Relaxed structures: P63/mmc V2AlC(0001) on Pnna GeAsSe(001)

14 cells of V2AlC(0001) on 2 of GeAsSe(001), with [1-100] along [100]; the film is strained by +2.1% and +1.1% in the plane and −1.0% along its normal. The learned potential PET-MAD placed the film on the substrate, for up to three pairs of terminations. DFT then relaxed up to 6 Å on each side of the interface, with the rest of the substrate held and the rest of the film rigid, and the same atoms of each slab alone.

The interface (28 Al, 32 As, 28 C, 32 Ge, 32 Se and 56 V atoms), relaxed in r2SCAN+rVV10:
208
Lattice="5.0911 0 0 0 20.3777 0 0 0 48" pbc="T T F"
Se 4.739 1.583 6.93
Se 2.9 8.609 6.928
Se 4.739 11.772 6.93
Se 2.9 18.798 6.928
As 2.148 4.232 7.205
As 0.402 5.965 7.204
As 2.148 14.42 7.205
As 0.402 16.154 7.204
Ge 3.823 0 8.412
Ge 3.823 10.189 8.412
Ge 1.03 2.556 8.604
Ge 1.521 7.64 8.605
Ge 1.03 12.745 8.604
Ge 1.521 17.829 8.605
Ge 3.821 5.096 8.808
Ge 3.821 15.285 8.808
As 2.145 0.879 10.004
As 0.406 9.315 10.01
As 2.145 11.068 10.004
As 0.406 19.503 10.01
Se 4.718 3.491 10.284
Se 2.925 6.698 10.283
Se 4.718 13.68 10.284
Se 2.925 16.887 10.283
Se 2.181 3.502 12.907
Se 0.365 6.687 12.907
Se 2.181 13.691 12.907
Se 0.365 16.875 12.907
As 4.691 0.873 13.142
As 2.945 9.316 13.142
As 4.691 11.062 13.142
As 2.945 19.505 13.142
Ge 1.273 5.094 14.392
Ge 1.273 15.283 14.392
Ge 3.595 2.547 14.568
Ge 4.041 7.642 14.568
Ge 3.595 12.736 14.568
Ge 4.041 17.831 14.568
Ge 1.273 0 14.743
Ge 1.273 10.189 14.743
As 4.691 4.222 15.994
As 2.945 5.967 15.994
As 4.691 14.411 15.994
As 2.945 16.156 15.994
Se 2.181 1.592 16.229
Se 0.365 8.597 16.229
Se 2.181 11.781 16.229
Se 0.365 18.785 16.229
Se 4.726 1.592 18.828
Se 2.91 8.597 18.828
Se 4.726 11.781 18.828
Se 2.91 18.785 18.828
As 2.146 4.222 19.063
As 0.4 5.967 19.063
As 2.146 14.411 19.063
As 0.4 16.156 19.063
Ge 3.818 0 20.314
Ge 3.818 10.189 20.314
Ge 1.05 2.547 20.49
Ge 1.496 7.642 20.49
Ge 1.05 12.736 20.49
Ge 1.496 17.831 20.49
Ge 3.818 5.094 20.665
Ge 3.818 15.283 20.665
As 2.146 0.873 21.916
As 0.4 9.316 21.916
As 2.146 11.062 21.916
As 0.4 19.505 21.916
Se 4.726 3.502 22.151
Se 2.91 6.687 22.151
Se 4.726 13.691 22.151
Se 2.91 16.875 22.151
As 3.183 19.71 24.641
As 2.907 9.153 24.68
As 4.506 11.028 24.698
Se 5.081 5.921 24.795
Se 2.275 13.873 25.014
As 4.944 0.98 25.074
Se 0.61 17.029 25.095
Se 2.151 3.316 25.238
Ge 4.565 7.852 25.998
Ge 1.026 9.772 26.127
Ge 3.588 17.712 26.093
Ge 1.377 19.852 26.349
Ge 3.574 12.502 26.436
Ge 1.591 5.283 26.558
Ge 1.064 15.214 26.613
Ge 3.792 2.435 26.686
Se 2.4 1.004 28.222
As 4.776 13.807 28.209
As 4.717 4.103 28.264
Se 2.047 11.665 28.348
As 4.433 7.065 28.379
Se 1.975 8.566 28.412
As 2.591 16.051 28.357
Se 4.563 18.763 28.389
V 1.093 1.371 30.24
V 3.62 2.753 30.178
V 3.648 5.647 30.172
V 1.056 7.183 30.175
V 3.605 8.578 30.21
V 1.122 10.084 30.162
V 3.595 11.569 30.231
V 1.038 13.008 30.155
V 3.633 14.525 30.223
V 3.609 17.339 30.21
V 1.035 18.802 30.235
V 3.598 20.27 30.158
V 1.091 4.218 30.259
V 1.074 15.875 30.277
C 2.744 1.336 31.329
C 0.211 2.791 31.299
C 2.786 4.218 31.287
C 0.228 5.68 31.278
C 2.788 7.14 31.279
C 0.241 8.61 31.272
C 2.765 10.092 31.272
C 0.223 11.559 31.259
C 2.761 13.016 31.262
C 0.209 14.446 31.342
C 0.223 17.373 31.306
C 2.758 18.809 31.262
C 0.22 20.267 31.259
C 2.74 15.911 31.373
V 4.448 1.328 32.384
V 1.913 2.794 32.414
V 4.451 4.234 32.406
V 1.932 5.707 32.382
V 4.484 7.144 32.388
V 1.931 8.626 32.383
V 4.477 10.08 32.355
V 1.902 11.545 32.383
V 4.46 12.996 32.4
V 1.903 14.417 32.416
V 4.45 15.921 32.418
V 1.912 17.381 32.427
V 4.449 18.822 32.398
V 1.913 20.256 32.398
Al 1.058 1.343 34.539
Al 3.604 2.798 34.539
Al 1.058 4.254 34.539
Al 3.604 5.71 34.539
Al 1.058 7.165 34.539
Al 3.604 8.621 34.539
Al 1.058 10.076 34.539
Al 3.604 11.532 34.539
Al 1.058 12.987 34.539
Al 3.604 14.443 34.539
Al 1.058 15.898 34.539
Al 3.604 17.354 34.539
Al 1.058 18.809 34.539
Al 3.604 20.265 34.539
V 4.456 1.343 36.674
V 1.911 2.799 36.674
V 4.456 4.254 36.674
V 1.911 5.71 36.674
V 4.456 7.165 36.674
V 1.911 8.621 36.674
V 4.456 10.076 36.674
V 1.911 11.532 36.674
V 4.456 12.988 36.674
V 1.911 14.443 36.674
V 4.456 15.899 36.674
V 1.911 17.354 36.674
V 4.456 18.81 36.674
V 1.911 20.265 36.674
C 2.761 1.344 37.785
C 0.215 2.799 37.785
C 2.761 4.255 37.785
C 0.215 5.71 37.785
C 2.761 7.166 37.785
C 0.215 8.621 37.785
C 2.761 10.077 37.785
C 0.215 11.533 37.785
C 2.761 12.988 37.785
C 0.215 14.444 37.785
C 2.761 15.899 37.785
C 0.215 17.355 37.785
C 2.761 18.81 37.785
C 0.215 20.266 37.785
V 1.066 1.343 38.89
V 3.612 2.798 38.89
V 1.066 4.254 38.89
V 3.612 5.709 38.89
V 1.066 7.165 38.89
V 3.612 8.62 38.89
V 1.066 10.076 38.89
V 3.612 11.531 38.89
V 1.066 12.987 38.89
V 3.612 14.443 38.89
V 1.066 15.898 38.89
V 3.612 17.354 38.89
V 1.066 18.809 38.89
V 3.612 20.265 38.89
Al 4.472 1.348 41.081
Al 1.926 2.803 41.081
Al 4.472 4.259 41.081
Al 1.926 5.714 41.081
Al 4.472 7.17 41.081
Al 1.926 8.625 41.081
Al 4.472 10.081 41.081
Al 1.926 11.537 41.081
Al 4.472 12.992 41.081
Al 1.926 14.448 41.081
Al 4.472 15.903 41.081
Al 1.926 17.359 41.081
Al 4.472 18.814 41.081
Al 1.926 20.27 41.081

The strained slab of P63/mmc V2AlC(0001) alone (28 Al, 28 C and 56 V atoms), relaxed in r2SCAN+rVV10:
112
Lattice="5.0911 0 0 0 20.3777 0 0 0 24" pbc="T T F"
V 1.073 1.335 6.57
V 3.619 2.79 6.57
V 1.073 4.246 6.57
V 3.619 5.702 6.57
V 1.073 7.157 6.57
V 3.619 8.613 6.57
V 1.073 10.068 6.57
V 3.619 11.524 6.57
V 1.073 12.979 6.57
V 3.619 14.435 6.57
V 1.073 15.89 6.57
V 3.619 17.346 6.57
V 1.073 18.801 6.57
V 3.619 20.257 6.57
C 2.767 1.335 7.584
C 0.221 2.791 7.584
C 2.767 4.246 7.584
C 0.221 5.702 7.584
C 2.767 7.157 7.584
C 0.221 8.613 7.584
C 2.767 10.068 7.584
C 0.221 11.524 7.584
C 2.767 12.979 7.584
C 0.221 14.435 7.584
C 2.767 15.89 7.584
C 0.221 17.346 7.584
C 2.767 18.802 7.584
C 0.221 20.257 7.584
V 4.462 1.335 8.72
V 1.917 2.791 8.72
V 4.462 4.246 8.72
V 1.917 5.702 8.72
V 4.462 7.157 8.72
V 1.917 8.613 8.72
V 4.462 10.069 8.72
V 1.917 11.524 8.72
V 4.462 12.98 8.72
V 1.917 14.435 8.72
V 4.462 15.891 8.72
V 1.917 17.346 8.72
V 4.462 18.802 8.72
V 1.917 20.257 8.72
Al 1.062 1.335 10.873
Al 3.607 2.791 10.873
Al 1.062 4.246 10.873
Al 3.607 5.702 10.873
Al 1.062 7.157 10.873
Al 3.607 8.613 10.873
Al 1.062 10.069 10.873
Al 3.607 11.524 10.873
Al 1.062 12.98 10.873
Al 3.607 14.435 10.873
Al 1.062 15.891 10.873
Al 3.607 17.346 10.873
Al 1.062 18.802 10.873
Al 3.607 20.258 10.873
V 4.46 1.336 13.008
V 1.914 2.791 13.008
V 4.46 4.247 13.008
V 1.914 5.702 13.008
V 4.46 7.158 13.008
V 1.914 8.614 13.008
V 4.46 10.069 13.008
V 1.914 11.525 13.008
V 4.46 12.98 13.008
V 1.914 14.436 13.008
V 4.46 15.891 13.008
V 1.914 17.347 13.008
V 4.46 18.802 13.008
V 1.914 20.258 13.008
C 2.764 1.336 14.119
C 0.219 2.792 14.119
C 2.764 4.247 14.119
C 0.219 5.703 14.119
C 2.764 7.158 14.119
C 0.219 8.614 14.119
C 2.764 10.069 14.119
C 0.219 11.525 14.119
C 2.764 12.981 14.119
C 0.219 14.436 14.119
C 2.764 15.892 14.119
C 0.219 17.347 14.119
C 2.764 18.803 14.119
C 0.219 20.258 14.119
V 1.07 1.335 15.224
V 3.615 2.791 15.224
V 1.07 4.246 15.224
V 3.615 5.702 15.224
V 1.07 7.157 15.224
V 3.615 8.613 15.224
V 1.07 10.068 15.224
V 3.615 11.524 15.224
V 1.07 12.979 15.224
V 3.615 14.435 15.224
V 1.07 15.891 15.224
V 3.615 17.346 15.224
V 1.07 18.802 15.224
V 3.615 20.257 15.224
Al 4.475 1.34 17.415
Al 1.93 2.796 17.415
Al 4.475 4.251 17.415
Al 1.93 5.707 17.415
Al 4.475 7.162 17.415
Al 1.93 8.618 17.415
Al 4.475 10.073 17.415
Al 1.93 11.529 17.415
Al 4.475 12.985 17.415
Al 1.93 14.44 17.415
Al 4.475 15.896 17.415
Al 1.93 17.351 17.415
Al 4.475 18.807 17.415
Al 1.93 20.262 17.415
